Relaxed structures from a DFT study of CH on S's site in free-standing monolayer 2H-MoS2

They can include metastable forms and reference structures, such as a clean host or a free molecule. Learned potentials proposed many of the starting structures, and made any amorphous part.

A slab (CHMo36S71, charge +2, net moment 1 μB), relaxed in r2SCAN+rVV10:
109
Lattice="19.0338 0 0 -9.5169 16.4837 0 0 0 19" pbc="T T F"
S -0.001 1.829 7.584
S 3.188 1.826 7.695
S 6.355 1.83 7.742
S 12.682 1.831 7.743
S 15.85 1.823 7.702
S -1.591 4.608 7.682
S 1.594 4.603 7.684
S 4.766 4.58 7.735
S 14.267 4.579 7.734
S -3.175 7.334 7.739
S 0 7.344 7.726
S 3.176 7.336 7.739
S -1.587 10.082 7.744
S 1.589 10.081 7.745
S -6.34 12.814 7.741
S -3.163 12.817 7.746
S 0.001 12.82 7.75
S 3.167 12.819 7.749
S 6.342 12.814 7.743
S 9.516 12.811 7.732
S -7.905 15.554 7.691
S -4.739 15.556 7.728
S -1.58 15.567 7.749
S 4.738 15.555 7.729
S 7.91 15.56 7.7
S 9.517 1.829 7.753
S 7.933 4.579 7.754
S 11.102 4.578 7.754
S 6.349 7.328 7.752
S 9.516 7.323 7.757
S 12.686 7.329 7.751
S -4.758 10.072 7.75
S 4.758 10.072 7.751
S 7.929 10.071 7.753
S 11.106 10.069 7.751
S 1.584 15.566 7.75
Mo 0.011 0.042 9.201
Mo -1.536 2.746 9.197
Mo 1.543 2.738 9.192
Mo -0.002 5.485 9.249
Mo 6.343 0.001 9.294
Mo 12.693 0.002 9.296
Mo 4.745 2.738 9.275
Mo 7.931 2.745 9.305
Mo 11.103 2.744 9.306
Mo 14.291 2.74 9.277
Mo -3.166 5.484 9.271
Mo 3.164 5.486 9.272
Mo 6.34 5.494 9.301
Mo 9.518 5.491 9.31
Mo 12.695 5.496 9.3
Mo -4.756 8.238 9.301
Mo -1.583 8.246 9.29
Mo 1.585 8.244 9.29
Mo 4.756 8.238 9.303
Mo 7.932 8.243 9.309
Mo 11.101 8.242 9.308
Mo -6.342 10.992 9.302
Mo -3.172 10.99 9.302
Mo 0.001 10.987 9.302
Mo 3.174 10.991 9.304
Mo 6.342 10.991 9.304
Mo 9.519 10.991 9.299
Mo -7.939 13.749 9.273
Mo -4.755 13.734 9.292
Mo -1.583 13.736 9.304
Mo 1.583 13.735 9.305
Mo 4.76 13.735 9.295
Mo 7.939 13.751 9.276
Mo -6.341 16.478 9.256
Mo 0.001 16.481 9.306
Mo 6.333 16.475 9.263
C -0.011 1.811 10.325
S 3.1 1.835 10.789
S 6.326 1.831 10.845
S 12.709 1.834 10.847
S 15.934 1.836 10.792
S -1.555 4.529 10.799
S 1.554 4.523 10.793
S 4.738 4.566 10.833
S 14.295 4.568 10.835
S -3.159 7.309 10.839
S -0.001 7.303 10.827
S 3.16 7.31 10.841
S -6.355 12.838 10.84
S 6.358 12.837 10.844
S 9.518 12.839 10.836
S -7.958 15.619 10.801
S -4.773 15.573 10.835
S 4.769 15.571 10.841
S 7.965 15.623 10.797
S 9.517 1.829 10.861
S 7.924 4.577 10.859
S 11.112 4.576 10.858
S 6.341 7.322 10.858
S 9.517 7.324 10.863
S 12.694 7.324 10.858
S -4.757 10.072 10.856
S -1.585 10.069 10.854
S 1.586 10.068 10.854
S 4.757 10.072 10.858
S 7.931 10.08 10.857
S 11.105 10.079 10.857
S -3.173 12.822 10.855
S -0.001 12.817 10.859
S 3.175 12.823 10.856
S -1.591 15.569 10.856
S 1.592 15.569 10.857
H -0.008 1.814 11.416

A slab (CHMo36S71, charge +2, net moment 3 μB), relaxed in r2SCAN+rVV10:
109
Lattice="19.0338 0 0 -9.5169 16.4837 0 0 0 19" pbc="T T F"
S 0 1.831 7.582
S 3.195 1.821 7.681
S 6.354 1.831 7.734
S 9.518 1.83 7.745
S 12.682 1.831 7.735
S 15.842 1.82 7.686
S -1.587 4.601 7.686
S 1.589 4.598 7.688
S 4.767 4.583 7.728
S 7.934 4.578 7.746
S 11.1 4.579 7.746
S 14.269 4.582 7.727
S -3.176 7.332 7.735
S 0.001 7.346 7.722
S 3.176 7.332 7.735
S 6.347 7.329 7.747
S 12.687 7.328 7.746
S -4.757 10.072 7.745
S -1.586 10.078 7.742
S 1.587 10.079 7.743
S 4.759 10.072 7.745
S 7.929 10.069 7.747
S 11.105 10.07 7.746
S -6.34 12.812 7.734
S -3.166 12.817 7.741
S 0.001 12.819 7.743
S 3.168 12.816 7.743
S 6.341 12.814 7.735
S 9.517 12.81 7.727
S -7.911 15.553 7.681
S -4.74 15.557 7.721
S -1.58 15.564 7.741
S 1.581 15.565 7.742
S 4.741 15.556 7.722
S 7.915 15.556 7.688
S 9.518 7.325 7.75
Mo 0.008 0.038 9.194
Mo -1.551 2.727 9.196
Mo 1.556 2.721 9.194
Mo 3.173 -0.001 9.251
Mo 6.345 0 9.289
Mo 9.517 -0.001 9.3
Mo 12.691 0 9.29
Mo 4.742 2.744 9.27
Mo 7.931 2.744 9.3
Mo 11.105 2.745 9.3
Mo 14.292 2.744 9.271
Mo -3.162 5.481 9.271
Mo -0.001 5.5 9.254
Mo 3.163 5.48 9.272
Mo 6.344 5.493 9.297
Mo 9.517 5.493 9.306
Mo 12.692 5.492 9.296
Mo -4.756 8.24 9.3
Mo -1.585 8.24 9.29
Mo 1.588 8.24 9.291
Mo 4.755 8.241 9.301
Mo 7.932 8.24 9.306
Mo 11.104 8.242 9.306
Mo -6.342 10.99 9.3
Mo -3.171 10.989 9.3
Mo 0 10.99 9.301
Mo 3.174 10.988 9.302
Mo 6.343 10.992 9.301
Mo 9.517 10.989 9.297
Mo -4.759 13.735 9.289
Mo -1.583 13.734 9.3
Mo 1.585 13.736 9.301
Mo 4.76 13.735 9.291
Mo -7.937 13.751 9.27
Mo 7.938 13.751 9.272
Mo 6.339 16.481 9.254
C -0.006 1.834 10.328
S 3.108 1.83 10.797
S 6.325 1.832 10.842
S 12.71 1.832 10.843
S 15.926 1.832 10.798
S -1.555 4.522 10.798
S 1.554 4.519 10.795
S 4.742 4.567 10.835
S 14.294 4.568 10.835
S -3.163 7.307 10.843
S 0.001 7.308 10.836
S 3.163 7.306 10.844
S -6.355 12.837 10.842
S 6.356 12.838 10.844
S 9.519 12.84 10.835
S -7.962 15.623 10.798
S -4.774 15.577 10.832
S 4.774 15.575 10.836
S 7.966 15.625 10.795
S 9.518 1.83 10.858
S 7.926 4.574 10.858
S 11.109 4.576 10.858
S 6.34 7.322 10.858
S 9.518 7.325 10.864
S 12.694 7.321 10.858
S -4.757 10.073 10.858
S -1.585 10.067 10.854
S 1.585 10.068 10.855
S 4.759 10.073 10.859
S 7.931 10.079 10.858
S 11.104 10.079 10.858
S -3.175 12.824 10.854
S 0.001 12.82 10.859
S 3.176 12.823 10.855
S -1.591 15.568 10.854
S 1.591 15.569 10.854
H -0.006 1.833 11.418

A slab (CHMo36S71, charge +1, net moment 2 μB), relaxed in r2SCAN+rVV10:
109
Lattice="19.0338 0 0 -9.5169 16.4837 0 0 0 19" pbc="T T F"
S -0.002 1.829 7.583
S 3.187 1.827 7.691
S 6.355 1.831 7.738
S 12.682 1.831 7.743
S 15.849 1.825 7.701
S -1.592 4.608 7.678
S 1.594 4.604 7.678
S 4.767 4.58 7.73
S 14.267 4.579 7.733
S -3.176 7.334 7.737
S 0 7.344 7.723
S 3.176 7.335 7.736
S 6.349 7.328 7.749
S 12.686 7.328 7.75
S -4.758 10.071 7.748
S -1.587 10.081 7.742
S 1.589 10.081 7.743
S 4.759 10.073 7.749
S 7.929 10.07 7.75
S 11.105 10.069 7.749
S -6.341 12.814 7.737
S -3.164 12.817 7.744
S 0.001 12.82 7.748
S 3.167 12.819 7.747
S 6.342 12.815 7.74
S 9.516 12.811 7.728
S -7.906 15.555 7.686
S -4.739 15.556 7.723
S -1.58 15.567 7.747
S 1.584 15.566 7.75
S 4.738 15.556 7.728
S 7.909 15.559 7.696
S 9.518 1.829 7.752
S 7.934 4.579 7.752
S 11.102 4.578 7.754
S 9.517 7.323 7.755
Mo 0.009 0.041 9.2
Mo -1.536 2.749 9.197
Mo 1.543 2.742 9.19
Mo -0.001 5.484 9.247
Mo 6.343 0.002 9.292
Mo 12.693 0.002 9.298
Mo 4.745 2.74 9.273
Mo 7.931 2.744 9.304
Mo 11.104 2.744 9.307
Mo 14.29 2.742 9.279
Mo -3.164 5.484 9.272
Mo 3.164 5.484 9.27
Mo 6.341 5.495 9.299
Mo 9.517 5.492 9.31
Mo 12.695 5.495 9.301
Mo -4.756 8.238 9.302
Mo -1.584 8.245 9.289
Mo 1.586 8.244 9.289
Mo 4.756 8.238 9.301
Mo 7.932 8.242 9.308
Mo 11.102 8.242 9.308
Mo -6.343 10.991 9.3
Mo -3.172 10.99 9.302
Mo 0 10.988 9.302
Mo 3.174 10.99 9.304
Mo 6.343 10.992 9.302
Mo 9.518 10.991 9.298
Mo -7.939 13.749 9.27
Mo -4.757 13.736 9.29
Mo -1.584 13.736 9.303
Mo 1.584 13.736 9.305
Mo 4.759 13.736 9.295
Mo 7.939 13.749 9.274
Mo -6.342 16.476 9.253
Mo 0.001 16.482 9.306
Mo 6.334 16.474 9.262
C -0.008 1.806 10.326
S 3.1 1.835 10.787
S 6.325 1.832 10.845
S 15.936 1.836 10.793
S -1.553 4.529 10.801
S 1.555 4.523 10.795
S 4.738 4.566 10.833
S 14.295 4.569 10.838
S -3.159 7.309 10.841
S 0 7.302 10.827
S 3.161 7.309 10.841
S -6.356 12.839 10.84
S 6.359 12.837 10.845
S 9.519 12.839 10.836
S -7.958 15.619 10.8
S -4.774 15.574 10.834
S 4.77 15.571 10.843
S 7.965 15.621 10.8
S 9.516 1.829 10.862
S 12.71 1.834 10.85
S 7.923 4.576 10.859
S 11.111 4.577 10.861
S 6.34 7.323 10.859
S 9.517 7.325 10.865
S 12.694 7.324 10.86
S -4.758 10.073 10.857
S -1.586 10.069 10.854
S 1.586 10.068 10.855
S 4.758 10.071 10.858
S 7.931 10.08 10.858
S 11.104 10.08 10.858
S -3.175 12.823 10.855
S -0.001 12.817 10.86
S 3.175 12.823 10.857
S -1.593 15.57 10.856
S 1.592 15.569 10.858
H -0.006 1.813 11.417

A slab (CHMo36S71, charge +1), relaxed in r2SCAN+rVV10:
109
Lattice="19.0338 0 0 -9.5169 16.4837 0 0 0 19" pbc="T T F"
S -0.001 1.83 7.584
S 3.195 1.824 7.695
S 6.358 1.828 7.743
S 12.681 1.831 7.748
S 15.845 1.818 7.707
S -1.586 4.608 7.694
S 1.592 4.601 7.695
S 4.763 4.58 7.738
S 14.268 4.579 7.738
S -3.172 7.333 7.745
S 0.001 7.347 7.73
S 3.177 7.338 7.743
S -6.338 12.816 7.745
S 6.341 12.813 7.747
S 9.514 12.812 7.737
S -7.905 15.553 7.693
S -4.739 15.557 7.73
S 4.735 15.554 7.736
S 7.912 15.559 7.707
S 9.516 1.83 7.757
S 7.934 4.581 7.756
S 11.103 4.577 7.758
S 6.349 7.327 7.756
S 9.516 7.324 7.761
S 12.688 7.329 7.756
S -4.758 10.073 7.755
S -1.585 10.083 7.75
S 1.589 10.08 7.751
S 4.757 10.072 7.757
S 7.93 10.073 7.757
S 11.106 10.069 7.756
S -3.163 12.816 7.75
S 0 12.82 7.754
S 3.166 12.817 7.753
S -1.579 15.566 7.751
S 1.581 15.563 7.754
Mo 0.02 0.041 9.2
Mo -1.54 2.743 9.2
Mo 1.533 2.716 9.197
Mo 3.177 0.01 9.258
Mo 12.687 0.003 9.301
Mo 4.755 2.737 9.277
Mo 11.101 2.742 9.31
Mo 14.295 2.739 9.281
Mo 7.928 2.751 9.308
Mo 0.012 5.492 9.257
Mo 3.162 5.495 9.276
Mo 6.337 5.489 9.304
Mo 9.521 5.491 9.314
Mo 12.695 5.497 9.305
Mo 15.865 5.481 9.277
Mo -4.751 8.239 9.307
Mo -1.582 8.25 9.296
Mo 1.582 8.24 9.296
Mo 4.761 8.237 9.308
Mo 7.93 8.246 9.314
Mo 11.101 8.24 9.313
Mo -6.343 10.996 9.307
Mo -3.173 10.988 9.308
Mo 0.005 10.988 9.308
Mo 3.172 10.993 9.31
Mo 6.34 10.989 9.309
Mo 9.523 10.991 9.304
Mo -4.749 13.735 9.296
Mo -1.584 13.74 9.308
Mo 1.581 13.733 9.31
Mo 4.76 13.732 9.3
Mo 11.094 13.745 9.277
Mo 7.934 13.756 9.281
Mo -3.175 16.479 9.297
Mo 0.003 16.48 9.31
Mo 6.33 16.475 9.267
C 0.002 1.833 10.327
S 3.106 1.837 10.799
S 6.326 1.83 10.849
S 15.932 1.832 10.797
S -1.551 4.527 10.797
S 1.559 4.518 10.798
S 4.736 4.565 10.837
S 14.295 4.567 10.84
S -3.158 7.308 10.845
S 0.001 7.308 10.837
S 3.162 7.31 10.848
S -6.352 12.841 10.845
S 6.356 12.836 10.85
S 9.517 12.842 10.84
S -7.958 15.623 10.797
S -4.773 15.576 10.837
S 4.766 15.571 10.843
S 7.967 15.627 10.796
S 9.514 1.83 10.864
S 12.709 1.833 10.85
S 7.924 4.578 10.864
S 11.112 4.575 10.863
S 6.341 7.32 10.863
S 9.516 7.325 10.868
S 12.696 7.324 10.863
S -4.758 10.073 10.862
S -1.584 10.071 10.859
S 1.587 10.067 10.861
S 4.756 10.071 10.863
S 7.933 10.081 10.862
S 11.106 10.079 10.862
S -3.173 12.822 10.86
S -0.002 12.819 10.865
S 3.174 12.822 10.862
S -1.591 15.57 10.861
S 1.589 15.567 10.862
H -0.035 1.808 11.416

A slab (CHMo36S71, net moment 1 μB), relaxed in r2SCAN+rVV10:
109
Lattice="19.0338 0 0 -9.5169 16.4837 0 0 0 19" pbc="T T F"
S 0.001 1.831 7.581
S 3.194 1.826 7.687
S 6.354 1.83 7.738
S 12.682 1.831 7.743
S 15.847 1.819 7.702
S -1.585 4.608 7.685
S 1.593 4.6 7.687
S 4.763 4.581 7.734
S 14.269 4.58 7.732
S -3.172 7.333 7.74
S 0.003 7.345 7.725
S 3.177 7.334 7.739
S -1.584 10.081 7.746
S 1.589 10.079 7.748
S -6.339 12.816 7.739
S -3.164 12.817 7.746
S 6.342 12.814 7.743
S 9.515 12.814 7.732
S -7.904 15.553 7.685
S -4.74 15.559 7.724
S -1.58 15.567 7.748
S 4.737 15.554 7.731
S 7.914 15.56 7.702
S 9.516 1.831 7.753
S 7.933 4.58 7.753
S 11.102 4.578 7.754
S 6.347 7.327 7.753
S 9.516 7.325 7.757
S 12.688 7.329 7.752
S -4.758 10.073 7.751
S 4.758 10.072 7.754
S 7.93 10.072 7.754
S 11.105 10.07 7.752
S 0.001 12.82 7.751
S 3.168 12.817 7.751
S 1.581 15.565 7.751
Mo 0.024 0.043 9.199
Mo -1.539 2.746 9.198
Mo 1.539 2.719 9.194
Mo 3.174 0.007 9.253
Mo 6.342 -0.001 9.294
Mo 9.518 -0.001 9.308
Mo 12.689 0.001 9.298
Mo 4.75 2.74 9.275
Mo 7.927 2.748 9.306
Mo 11.104 2.744 9.307
Mo 14.293 2.742 9.278
Mo -3.165 5.481 9.274
Mo 0.009 5.49 9.254
Mo 3.162 5.489 9.275
Mo 6.34 5.491 9.302
Mo 9.519 5.492 9.311
Mo 12.695 5.495 9.302
Mo -4.753 8.239 9.304
Mo -1.582 8.245 9.293
Mo 1.585 8.24 9.294
Mo 4.758 8.238 9.306
Mo 7.931 8.244 9.312
Mo 11.103 8.241 9.31
Mo -6.343 10.994 9.304
Mo -3.172 10.989 9.305
Mo 0.003 10.988 9.306
Mo 3.173 10.99 9.308
Mo 6.343 10.99 9.307
Mo 9.521 10.993 9.302
Mo -7.938 13.747 9.274
Mo -4.753 13.738 9.293
Mo -1.585 13.738 9.306
Mo 1.584 13.734 9.308
Mo 4.76 13.734 9.298
Mo 7.936 13.754 9.279
Mo 6.332 16.474 9.264
C 0 1.829 10.329
S 3.104 1.836 10.799
S 6.323 1.831 10.849
S 12.71 1.833 10.85
S 15.933 1.833 10.795
S -1.55 4.527 10.799
S 1.557 4.515 10.8
S 4.736 4.565 10.838
S 14.296 4.568 10.839
S -3.158 7.307 10.844
S 0.002 7.304 10.835
S 3.162 7.307 10.849
S -6.354 12.841 10.844
S 9.519 12.843 10.84
S -7.957 15.623 10.8
S -4.776 15.579 10.835
S 4.768 15.572 10.843
S 7.97 15.628 10.798
S 9.515 1.831 10.863
S 7.924 4.577 10.863
S 11.111 4.576 10.862
S 6.34 7.32 10.863
S 9.517 7.325 10.867
S 12.696 7.323 10.861
S -4.757 10.073 10.86
S -1.584 10.069 10.858
S 1.587 10.066 10.859
S 4.758 10.071 10.863
S 7.933 10.081 10.862
S 11.105 10.08 10.861
S -3.175 12.824 10.858
S -0.001 12.819 10.863
S 3.176 12.822 10.861
S 6.358 12.837 10.85
S -1.593 15.571 10.859
S 1.59 15.569 10.861
H -0.034 1.809 11.419

A slab (CHMo36S71, charge +1, net moment 2 μB), relaxed in HSE06:
109
Lattice="18.902 0 0 -9.451 16.3696 0 0 0 19" pbc="T T F"
S 0 1.822 7.601
S 3.166 1.815 7.707
S 6.311 1.82 7.74
S 9.451 1.819 7.749
S 12.592 1.82 7.74
S 15.737 1.815 7.707
S -1.583 4.582 7.674
S 1.584 4.58 7.675
S 4.736 4.551 7.731
S 14.166 4.551 7.73
S -3.157 7.284 7.734
S 0 7.295 7.722
S 3.157 7.284 7.734
S 6.305 7.277 7.746
S 12.597 7.277 7.746
S -4.725 10.002 7.745
S -1.576 10.01 7.739
S 1.576 10.01 7.739
S 4.726 10.002 7.745
S 7.874 9.999 7.746
S 11.028 9.999 7.746
S -6.295 12.723 7.737
S -3.143 12.728 7.744
S 0 12.732 7.746
S 3.143 12.727 7.744
S 6.296 12.723 7.737
S 9.451 12.721 7.728
S -7.846 15.449 7.697
S -4.698 15.447 7.727
S 4.698 15.447 7.727
S 7.847 15.449 7.699
S -1.568 15.459 7.747
S 1.569 15.459 7.747
S 7.879 4.547 7.75
S 11.023 4.547 7.75
S 9.451 7.273 7.75
Mo 0.002 0.029 9.198
Mo 1.529 2.749 9.193
Mo -1.528 2.75 9.194
Mo -0.001 5.445 9.239
Mo 6.302 0.003 9.288
Mo 9.451 0.001 9.298
Mo 12.601 0.003 9.288
Mo 4.714 2.725 9.271
Mo 7.877 2.727 9.297
Mo 11.025 2.727 9.297
Mo 14.188 2.726 9.271
Mo -3.147 5.448 9.264
Mo 3.147 5.448 9.264
Mo 6.297 5.459 9.291
Mo 9.451 5.456 9.3
Mo 12.606 5.458 9.291
Mo -4.726 8.182 9.291
Mo -1.574 8.187 9.279
Mo 1.575 8.187 9.279
Mo 4.726 8.182 9.291
Mo 7.877 8.184 9.297
Mo 11.025 8.185 9.297
Mo -6.299 10.913 9.292
Mo -3.15 10.912 9.292
Mo 0 10.911 9.292
Mo 3.151 10.911 9.293
Mo 6.299 10.914 9.292
Mo 9.451 10.913 9.288
Mo -4.724 13.637 9.285
Mo -1.572 13.64 9.295
Mo 1.572 13.64 9.295
Mo 4.724 13.637 9.285
Mo -7.883 13.652 9.266
Mo 7.884 13.652 9.266
Mo -6.278 16.358 9.255
Mo 6.277 16.358 9.256
C -0.003 1.785 10.31
S 3.085 1.823 10.775
S 6.285 1.822 10.834
S 9.451 1.819 10.847
S 12.617 1.823 10.834
S 15.816 1.824 10.776
S -1.545 4.507 10.791
S 1.545 4.506 10.79
S 4.71 4.542 10.823
S 7.871 4.547 10.844
S 11.032 4.547 10.844
S 14.193 4.542 10.824
S -3.141 7.261 10.825
S 0 7.255 10.81
S 3.141 7.261 10.825
S 6.298 7.274 10.843
S 9.451 7.275 10.848
S 12.605 7.274 10.843
S -4.725 10.001 10.841
S -1.574 9.997 10.837
S 1.574 9.997 10.837
S 4.725 10.001 10.841
S 7.877 10.008 10.841
S 11.026 10.008 10.841
S -6.311 12.743 10.827
S -3.151 12.731 10.839
S 0 12.728 10.844
S 3.152 12.73 10.839
S 6.311 12.743 10.828
S 9.452 12.746 10.821
S -7.898 15.506 10.785
S -4.728 15.46 10.826
S -1.577 15.461 10.842
S 1.578 15.461 10.842
S 4.728 15.46 10.827
S 7.9 15.506 10.785
H -0.002 1.773 11.399

A slab (CHMo36S71, net moment 1 μB), relaxed in HSE06:
109
Lattice="18.902 0 0 -9.451 16.3696 0 0 0 19" pbc="T T F"
S 0.002 1.819 7.593
S 3.168 1.818 7.685
S 6.308 1.82 7.736
S 12.596 1.819 7.742
S 15.742 1.809 7.709
S 4.732 4.55 7.732
S 14.169 4.548 7.728
S -1.576 4.58 7.671
S 1.585 4.566 7.681
S -3.153 7.281 7.734
S 0.004 7.292 7.721
S 3.156 7.281 7.735
S 6.303 7.276 7.75
S 12.599 7.277 7.746
S -4.725 10.003 7.745
S -1.573 10.01 7.74
S 1.579 10.009 7.744
S 11.027 10 7.746
S -6.297 12.727 7.734
S -3.144 12.73 7.741
S 0.002 12.733 7.748
S 3.148 12.729 7.75
S 6.299 12.727 7.741
S 9.449 12.724 7.727
S -7.847 15.443 7.673
S 4.704 15.447 7.73
S -4.709 15.455 7.721
S -1.569 15.461 7.745
S 7.861 15.456 7.707
S 9.451 1.819 7.751
S 7.878 4.548 7.75
S 11.024 4.546 7.751
S 9.45 7.274 7.753
S 4.727 10.002 7.75
S 7.874 10.001 7.75
S 1.572 15.459 7.75
Mo 0.041 0.036 9.197
Mo 3.145 0.002 9.243
Mo 1.537 2.712 9.187
Mo -1.524 2.75 9.195
Mo 0.003 5.448 9.241
Mo 6.298 0.002 9.283
Mo 9.451 0.001 9.298
Mo 12.604 0.002 9.291
Mo 4.714 2.723 9.267
Mo 7.872 2.728 9.296
Mo 11.028 2.726 9.298
Mo 14.19 2.729 9.272
Mo -3.143 5.443 9.262
Mo 3.14 5.448 9.266
Mo 6.297 5.454 9.292
Mo 9.451 5.456 9.301
Mo 12.606 5.457 9.291
Mo -4.723 8.183 9.29
Mo -1.572 8.185 9.279
Mo 1.577 8.182 9.282
Mo 4.724 8.181 9.295
Mo 7.876 8.184 9.3
Mo 11.027 8.184 9.298
Mo -6.301 10.915 9.29
Mo -3.149 10.913 9.291
Mo 0.001 10.912 9.293
Mo 3.152 10.912 9.297
Mo 6.301 10.915 9.297
Mo 9.454 10.917 9.29
Mo -4.724 13.644 9.28
Mo -1.575 13.642 9.293
Mo 1.575 13.641 9.298
Mo 4.729 13.642 9.291
Mo 7.885 13.652 9.272
Mo 11.017 13.653 9.262
Mo 6.281 16.355 9.262
C -0.015 1.801 10.32
S 3.081 1.823 10.782
S 6.279 1.819 10.832
S 9.449 1.819 10.846
S 12.621 1.824 10.836
S 15.821 1.826 10.781
S -1.541 4.507 10.793
S 1.545 4.488 10.785
S 4.705 4.535 10.822
S 7.869 4.545 10.845
S 11.033 4.546 10.844
S 14.195 4.541 10.824
S -3.138 7.258 10.823
S 0.001 7.251 10.813
S 3.14 7.256 10.831
S 6.296 7.27 10.845
S 9.452 7.275 10.848
S 12.608 7.274 10.842
S -4.725 10.004 10.838
S -1.574 9.997 10.836
S 1.575 9.995 10.839
S 4.726 10.001 10.845
S 7.879 10.009 10.843
S 11.028 10.009 10.841
S -3.155 12.735 10.837
S -0.002 12.73 10.843
S 3.154 12.732 10.843
S 6.316 12.746 10.835
S 9.456 12.75 10.824
S -6.311 12.75 10.823
S -7.895 15.507 10.793
S -4.745 15.472 10.815
S -1.583 15.463 10.839
S 1.578 15.462 10.844
S 4.732 15.462 10.834
S 7.916 15.514 10.785
H -0.059 1.786 11.407

A slab (CHMo36S71, charge +2, net moment 1 μB), relaxed in HSE06:
109
Lattice="18.902 0 0 -9.451 16.3696 0 0 0 19" pbc="T T F"
S -0.001 1.82 7.599
S 3.162 1.818 7.706
S 6.312 1.819 7.737
S 9.449 1.817 7.745
S 12.593 1.822 7.737
S 15.742 1.815 7.703
S 4.734 4.549 7.725
S 7.879 4.55 7.745
S 11.027 4.545 7.746
S 14.165 4.549 7.727
S -1.584 4.582 7.672
S 1.587 4.58 7.668
S -3.153 7.283 7.73
S -0.002 7.294 7.717
S 3.158 7.288 7.729
S 6.309 7.276 7.74
S 9.449 7.271 7.745
S 12.597 7.28 7.741
S -4.728 10.001 7.74
S -1.576 10.014 7.734
S 1.58 10.01 7.733
S 4.724 10.001 7.739
S 7.874 10.002 7.739
S 11.031 9.998 7.741
S -6.295 12.727 7.731
S -3.141 12.727 7.74
S -0.002 12.731 7.74
S 3.143 12.731 7.738
S 6.298 12.722 7.731
S 9.45 12.719 7.723
S -7.846 15.449 7.696
S -4.701 15.446 7.723
S 4.698 15.446 7.724
S -1.57 15.462 7.743
S 1.572 15.458 7.743
S 7.846 15.451 7.691
Mo -0.002 0.029 9.197
Mo -1.53 2.752 9.191
Mo 1.524 2.752 9.192
Mo 0.009 5.443 9.234
Mo 6.297 0 9.285
Mo 12.601 0.007 9.285
Mo 4.718 2.724 9.268
Mo 7.877 2.732 9.293
Mo 11.021 2.724 9.294
Mo 14.194 2.722 9.269
Mo 15.752 5.446 9.261
Mo 3.147 5.452 9.259
Mo 6.293 5.456 9.287
Mo 9.456 5.453 9.296
Mo 12.606 5.464 9.288
Mo -4.72 8.18 9.287
Mo -1.574 8.194 9.275
Mo 1.571 8.186 9.274
Mo 4.731 8.18 9.286
Mo 7.878 8.19 9.292
Mo 11.021 8.182 9.293
Mo -6.299 10.919 9.287
Mo -3.154 10.91 9.288
Mo 0.005 10.909 9.287
Mo 3.151 10.918 9.287
Mo 6.296 10.911 9.286
Mo 9.455 10.91 9.283
Mo -4.721 13.636 9.281
Mo -1.572 13.646 9.291
Mo 1.569 13.637 9.291
Mo 4.728 13.634 9.28
Mo 11.016 13.649 9.262
Mo 7.884 13.656 9.261
Mo -6.279 16.359 9.253
Mo 0.004 16.367 9.294
Mo 6.282 16.355 9.252
C 0.007 1.771 10.311
S 3.085 1.827 10.772
S 6.287 1.821 10.831
S 9.448 1.816 10.845
S 12.617 1.824 10.831
S 15.822 1.822 10.772
S -1.543 4.51 10.784
S 1.549 4.509 10.79
S 4.708 4.541 10.821
S 7.87 4.55 10.84
S 11.035 4.546 10.841
S 14.191 4.54 10.82
S -3.137 7.262 10.822
S -0.001 7.253 10.806
S 3.142 7.266 10.82
S 6.301 7.273 10.839
S 9.449 7.274 10.844
S 12.605 7.278 10.84
S -4.727 10.001 10.837
S -1.574 10.001 10.834
S 1.578 9.997 10.833
S 4.724 10.001 10.836
S 7.876 10.011 10.837
S 11.028 10.007 10.836
S -6.311 12.746 10.825
S -3.149 12.73 10.836
S -0.002 12.726 10.84
S 3.152 12.733 10.836
S 6.314 12.742 10.823
S 9.449 12.743 10.817
S -7.899 15.502 10.783
S -4.73 15.458 10.825
S -1.578 15.463 10.839
S 1.58 15.459 10.839
S 4.729 15.458 10.821
S 7.898 15.505 10.786
H 0.004 1.771 11.401
